Relaxed surfaces of Ce2N2Se3Pb2 (R-3m)

Miller indices refer to the conventional cell with roughly a = 4.1 Å, c = 43.8 Å. A slab's termination, or an adsorbate's site, needn't be the most stable one. Unless it was free, the lattice is the bulk crystal's, which may come from another functional.

A (0001) slab (4 Ce, 4 N, 4 Pb and 6 Se atoms), relaxed in r2SCAN with the first 8 atoms held:
18
Lattice="4.0683 0 0 0 7.0465 0 0 0 30.0559" pbc="T T F"
Se 0 0 13.544
Se 2.034 3.523 13.544
Ce 0 2.349 15.582
Ce 2.034 5.872 15.582
N 2.034 1.174 16.118
N 0 4.698 16.118
N 0 2.349 17.783
N 2.034 5.872 17.783
Pb 0 0.114 8.208
Se 2.034 5.8 9.599
Se 0 2.425 9.7
Pb 2.034 1.232 11.441
Pb 0 4.73 11.801
Ce 2.034 1.164 18.34
Ce 0 4.707 18.296
Se 0 7.013 20.291
Se 2.034 3.53 20.43
Pb 0 2.181 21.827

A (10-17) slab (8 Ce, 8 N, 8 Pb and 12 Se atoms), relaxed in r2SCAN with the first 18 atoms held:
36
Lattice="4.0683 0 0 -2.0342 16.6473 0 0 0 26.6145" pbc="T T F"
N 0 10.992 10.854
Ce 2.034 12.037 11.611
Se 0 14.389 11.625
Pb 2.034 16.63 11.703
Se 2.034 2.234 11.775
Pb 0 4.485 11.847
Se 2.034 6.726 11.925
Ce 0 9.078 11.94
N 2.034 10.124 12.697
N 2.034 12.732 13.917
Ce 0 13.777 14.674
Se 2.034 16.129 14.689
Pb 2.034 1.723 14.767
Se 0 3.974 14.839
Pb 2.034 6.225 14.911
Se 0 8.466 14.989
Ce 2.034 10.818 15.004
N 0 11.864 15.761
N 2.034 9.244 8.159
Se 2.034 12.565 8.514
Ce 0 10.249 8.632
Se 0 0.364 8.721
Pb 0 14.677 8.709
Pb 2.034 2.523 8.855
Se 0 4.989 8.882
Ce 2.034 7.363 9.102
N 0 8.328 9.793
N 0 14.527 16.822
Ce 2.034 15.493 17.513
Se 2.034 1.219 17.733
Pb 0 3.685 17.759
Se 2.034 5.844 17.894
Pb 0 8.178 17.906
Ce 0 12.606 17.982
Se 2.034 10.29 18.1
N 2.034 13.611 18.455

A (0001) slab (2 Ce, 2 N, 2 Pb and 3 Se atoms), relaxed in r2SCAN with the first 4 atoms held:
9
Lattice="4.0683 0 0 -2.0342 3.5233 0 0 0 28.1337" pbc="T T F"
Ce 0 0 13.66
N 0 2.349 14.195
N 0 0 15.86
Ce 0 2.349 16.396
Se 0 0 8.024
Pb 0 2.349 9.584
Se 2.034 1.174 11.733
Se 2.034 1.174 18.643
Pb 0 0 20.434

A (10-14) slab (16 Ce, 16 N, 16 Pb and 24 Se atoms), relaxed in r2SCAN with the first 28 atoms held:
72
Lattice="8.1366 0 0 0 15.219 0 0 0 28.9848" pbc="T T F"
Ce 2.034 14.281 12.157
Ce 6.102 14.281 12.157
Ce 0 2.026 12.429
Ce 4.068 2.026 12.429
Se 2.034 4.327 12.917
Se 6.102 4.327 12.917
N 0 15.152 13.109
N 4.068 15.152 13.109
Pb 0 6.506 13.445
Pb 4.068 6.506 13.445
Se 2.034 8.697 13.969
Se 6.102 8.697 13.969
Pb 0 10.888 14.492
Pb 4.068 10.888 14.492
N 0 2.242 14.829
N 4.068 2.242 14.829
Se 2.034 13.067 15.02
Se 6.102 13.067 15.02
Ce 0 0.149 15.508
Ce 4.068 0.149 15.508
Ce 2.034 3.113 15.781
Ce 6.102 3.113 15.781
Se 0 5.414 16.269
Se 4.068 5.414 16.269
N 2.034 1.021 16.46
N 6.102 1.021 16.46
Pb 2.034 7.594 16.796
Pb 6.102 7.594 16.796
Pb 0 9.29 7.533
Se 2.012 11.092 8.17
Se 6.124 11.092 8.17
N 0 0.037 8.53
N 4.068 0.055 8.514
Ce 0 13.217 9.084
Ce 4.068 13.254 9.059
Ce 2.023 0.926 9.17
Ce 6.114 0.926 9.17
Se 0 3.189 9.496
Se 4.068 3.258 9.474
N 2.047 14.014 9.908
N 6.089 14.014 9.908
Se 0 7.755 9.992
Pb 2.059 5.221 10.12
Pb 6.078 5.221 10.12
Se 4.068 7.452 10.545
Pb 2.085 9.701 10.873
Pb 6.052 9.701 10.873
N 2.04 1.182 11.486
N 6.097 1.182 11.486
Se 0 11.881 11.734
Se 4.068 11.947 11.713
Se 4.068 9.732 17.484
Se 0 9.637 17.621
N 2.029 3.395 18.046
N 6.107 3.395 18.046
Pb 1.964 11.998 18.115
Pb 6.172 11.998 18.115
Se 0 14.202 18.46
Se 4.068 14.08 18.672
Ce 2.015 1.268 18.784
Ce 6.122 1.268 18.784
Ce 0 4.193 18.917
Ce 4.068 4.172 18.903
N 4.068 2.137 19.426
N 0 2.152 19.455
Se 2.018 6.409 19.686
Se 6.118 6.409 19.686
Pb 0 8.445 20.238
Pb 4.068 9.019 20.273
Se 2.025 11.03 20.88
Se 6.112 11.03 20.88
Pb 4.068 12.818 21.367

A (1 0 -1 10) slab (16 Ce, 16 N, 16 Pb and 24 Se atoms), relaxed in r2SCAN with the first 22 atoms held:
72
Lattice="8.1366 0 0 0 18.6407 0 0 0 26.5242" pbc="T T F"
Se 0 2.645 11.415
Se 4.068 2.645 11.415
Ce 2.034 0.322 11.787
Ce 6.102 0.322 11.787
Ce 0 16.099 12.599
Ce 4.068 16.099 12.599
Se 2.034 13.776 12.971
Se 6.102 13.776 12.971
N 2.034 17.254 13.174
N 6.102 17.254 13.174
Pb 0 11.553 13.262
Pb 4.068 11.553 13.262
Se 2.034 9.32 13.561
Se 6.102 9.32 13.561
N 2.034 1.386 13.949
N 6.102 1.386 13.949
Pb 0 7.088 13.86
Pb 4.068 7.088 13.86
Se 2.034 4.865 14.151
Se 6.102 4.865 14.151
Ce 0 2.542 14.523
Ce 4.068 2.542 14.523
Pb 0 6.464 7.79
Se 2.065 4.659 8.041
Se 6.071 4.659 8.041
Pb 4.068 2.328 8.511
Pb 0 2.514 8.466
Se 2.039 0.29 8.642
Se 6.097 0.29 8.642
N 2.034 15.644 8.821
N 6.103 15.644 8.821
Ce 0 16.736 9.139
Ce 4.068 16.74 9.141
Ce 2.029 13.977 10.041
Ce 6.107 13.977 10.041
Se 0 11.575 10.142
Se 4.068 11.585 10.106
Pb 2.08 9.354 10.549
Pb 6.057 9.354 10.549
Se 0 7.151 10.601
N 0 14.999 10.577
N 4.068 15.006 10.595
Se 4.068 7.151 10.777
Pb 2.074 4.923 10.929
Pb 6.063 4.923 10.929
N 0 17.802 11.205
N 4.068 17.803 11.216
Ce 2.023 18.333 15.363
Ce 6.113 18.333 15.363
Se 0 16.029 15.697
Se 4.068 16.058 15.764
N 0 0.843 15.919
N 4.068 0.843 15.907
Pb 1.973 13.877 15.913
Pb 6.163 13.877 15.913
Se 4.068 11.642 16.273
Se 0 11.666 16.297
N 0 3.643 16.529
N 4.068 3.648 16.535
Pb 2.061 9.445 16.539
Pb 6.076 9.445 16.539
Se 0 7.141 16.806
Se 4.068 7.164 16.932
Ce 2.038 4.68 17.041
Ce 6.098 4.68 17.041
Ce 0 1.929 17.99
Ce 4.068 1.899 17.989
N 2.019 3.006 18.285
N 6.117 3.006 18.285
Se 2.041 18.319 18.472
Se 6.095 18.319 18.472
Pb 4.068 16.521 18.624
